Orthorhombic LaNiSnGe from first principles

This crystal was modelled from LaNiSnSi (Cmcm; itself a constructed crystal) by replacing Si by Ge.

Method
We optimised the atoms and lattice with plane-wave r2SCAN in VASP, keeping the symmetry. We then ran LDA (VASP) on the result. For comparison we relaxed it with PBEsol (GPAW) and the machine-learned potential PET-OMat-S.

Computing times, on virtual CPUs of a shared Intel Xeon server
Method | k-points | One run
r2SCAN (VASP) | 8×8×8 | not given
r2SCAN (GPAW) | 8×8×8 | 80 min on 8 CPUs
PBEsol (GPAW) | 8×8×8 | 24 min on 8 CPUs
LDA (VASP) | 8×8×8 | not given
revTPSS (VASP) | 8×8×8 | not given
OFR2 (VASP) | 8×8×8 | not given
PET-OMat-S | n/a | under 1 s on 1 CPU
One run is the wall time to compute the 8-atom cell from scratch, at fixed geometry with those k-points, plus any analysis of its bands, orbitals and charges, which differs between methods.

The properties listed below are for a state with no moment on Ni. The density of states is a broadened average over interpolated bands, and can be 20% or more from the value at the Fermi level itself.

Properties
Property | r2SCAN | PBEsol | PET-OMat-S | LDA
Formation energy (eV/atom) | −0.756 | −0.766 | −0.714 | n/a
Volume per atom (Å³) | 21.54 | 20.89 | 21.77 | n/a
Density of states within 0.4 eV of E_F (states/eV per atom) | 0.41 | 0.43 | n/a | 0.45

It has no band gap in r2SCAN.

Stability
At 0 K, PET-OMat-S finds almost no stiffness against one strain.

Structure
data_LaNiSnGe
_symmetry_space_group_name_H-M 'Cmcm'
_symmetry_Int_Tables_number 63
_cell_length_a 4.403
_cell_length_b 17.674
_cell_length_c 4.429
_cell_angle_alpha 90
_cell_angle_beta 90
_cell_angle_gamma 90
loop_
_atom_site_label
_atom_site_fract_x
_atom_site_fract_y
_atom_site_fract_z
Ge1 0 0.2507 0.25
Ni1 0 0.6922 0.25
Sn1 0 0.5492 0.25
La1 0 0.1199 0.75